Relaxed crystal structures

Li2RuO3 (C2/m), relaxed in r2SCAN:
{"group": "C2/m", "cell": {"a": 4.976, "b": 8.746, "c": 5.142, "beta": 109.15}, "sites": [["Li", "2a", 0, 0, 0], ["Li", "2d", 0, 0.5, 0.5], ["Li", "4g", 0, 0.3415, 0], ["Ru", "4h", 0, 0.1731, 0.5], ["O", "4i", 0.2305, 0, 0.7272], ["O", "8j", 0.2525, 0.171, 0.2576]]}

Li2RuO3 (P21/m), no spin, relaxed in r2SCAN:
{"group": "P2_1/m", "cell": {"a": 4.877, "b": 8.712, "c": 5.129, "beta": 108.65}, "sites": [["Li", "2e", 0.2486, 0.25, -0.0162], ["Li", "2e", 0.7773, 0.25, 0.4981], ["Li", "4f", 0.2299, 0.5927, -0.0115], ["Ru", "4f", 0.2875, 0.0767, 0.5034], ["O", "2e", 0.5116, 0.25, 0.7374], ["O", "2e", 0.0447, 0.25, 0.2776], ["O", "4f", 0.5004, 0.0842, 0.2384], ["O", "4f", 0.005, 0.0781, 0.7206]]}

Ca2YO3 (C2/m), relaxed in r2SCAN:
{"group": "C2/m", "cell": {"a": 5.86, "b": 10.146, "c": 5.875, "beta": 109.47}, "sites": [["Ca", "2a", 0, 0, 0], ["Ca", "2d", 0, 0.5, 0.5], ["Ca", "4g", 0, 0.3347, 0], ["Y", "4h", 0, 0.167, 0.5], ["O", "4i", 0.2426, 0, 0.7434], ["O", "8j", 0.2495, 0.1692, 0.2556]]}

LiSc2O3 (C2/m), relaxed in r2SCAN:
{"group": "C2/m", "cell": {"a": 5.33, "b": 9.238, "c": 5.318, "beta": 109.36}, "sites": [["Sc", "2a", 0, 0, 0], ["Sc", "2d", 0, 0.5, 0.5], ["Sc", "4g", 0, 0.3289, 0], ["Li", "4h", 0, 0.1664, 0.5], ["O", "4i", 0.2563, 0, 0.7564], ["O", "8j", 0.2509, 0.1651, 0.2489]]}

LiSc2O3 (Cmmm), relaxed in r2SCAN:
{"group": "Cmmm", "cell": {"a": 4.343, "b": 13.091, "c": 4.291}, "sites": [["Li", "4i", 0, 0.3254, 0], ["Sc", "2a", 0, 0, 0], ["Sc", "2c", 0.5, 0, 0.5], ["Sc", "4j", 0, 0.1698, 0.5], ["O", "2b", 0.5, 0, 0], ["O", "2d", 0, 0, 0.5], ["O", "4i", 0, 0.1644, 0], ["O", "4j", 0, 0.3333, 0.5]]}

LiSc2O3 (I41/amd), relaxed in r2SCAN:
{"group": "I4_1/amd", "origin": 1, "cell": {"a": 4.319, "c": 26.187}, "sites": [["Li", "8e", 0, 0, 0.0872], ["Sc", "8e", 0, 0, 0.2503], ["Sc", "8e", 0, 0, 0.4149], ["O", "4a", 0, 0, 0], ["O", "4b", 0, 0, 0.5], ["O", "8e", 0, 0, 0.1683], ["O", "8e", 0, 0, 0.3334]]}

LiSc2O3 (I41/amd), relaxed in PBEsol:
{"group": "I4_1/amd", "origin": 1, "cell": {"a": 4.295, "c": 26.041}, "sites": [["Li", "8e", 0, 0, 0.087], ["Sc", "8e", 0, 0, 0.2502], ["Sc", "8e", 0, 0, 0.4151], ["O", "4a", 0, 0, 0], ["O", "4b", 0, 0, 0.5], ["O", "8e", 0, 0, 0.1682], ["O", "8e", 0, 0, 0.3335]]}

Ca2ScO3 (C2/m), relaxed in r2SCAN:
{"group": "C2/m", "cell": {"a": 5.69, "b": 9.84, "c": 5.731, "beta": 109.4}, "sites": [["Ca", "2a", 0, 0, 0], ["Ca", "2d", 0, 0.5, 0.5], ["Ca", "4g", 0, 0.3347, 0], ["Sc", "4h", 0, 0.1669, 0.5], ["O", "4i", 0.2288, 0, 0.7305], ["O", "8j", 0.2487, 0.1742, 0.2679]]}

LiSc2O3 (P-3m1), relaxed in PBEsol:
{"group": "P-3m1", "cell": {"a": 3.086, "c": 7.461}, "sites": [["Li", "1a", 0, 0, 0], ["Sc", "2d", "1/3", "2/3", 0.6758], ["O", "2d", "1/3", "2/3", 0.1742], ["O", "1b", 0, 0, 0.5]]}

Cu2IrO3 (C2/m), relaxed in r2SCAN:
{"group": "C2/m", "cell": {"a": 5.374, "b": 9.335, "c": 5.918, "beta": 107.97}, "sites": [["Cu", "2a", 0, 0, 0], ["Cu", "2d", 0, 0.5, 0.5], ["Cu", "4h", 0, 0.1731, 0.5], ["Ir", "4g", 0, 0.3335, 0], ["O", "4i", 0.3913, 0, 0.1749], ["O", "8j", 0.3924, 0.3315, 0.1761]]}

Li2NbO3 (C2/m), relaxed in r2SCAN:
{"group": "C2/m", "cell": {"a": 5.215, "b": 8.829, "c": 5.223, "beta": 107.83}, "sites": [["Li", "2a", 0, 0, 0], ["Li", "2d", 0, 0.5, 0.5], ["Li", "4g", 0, 0.3434, 0], ["Nb", "4h", 0, 0.1493, 0.5], ["O", "4i", 0.2538, 0, 0.7632], ["O", "8j", 0.237, 0.1733, 0.2733]]}
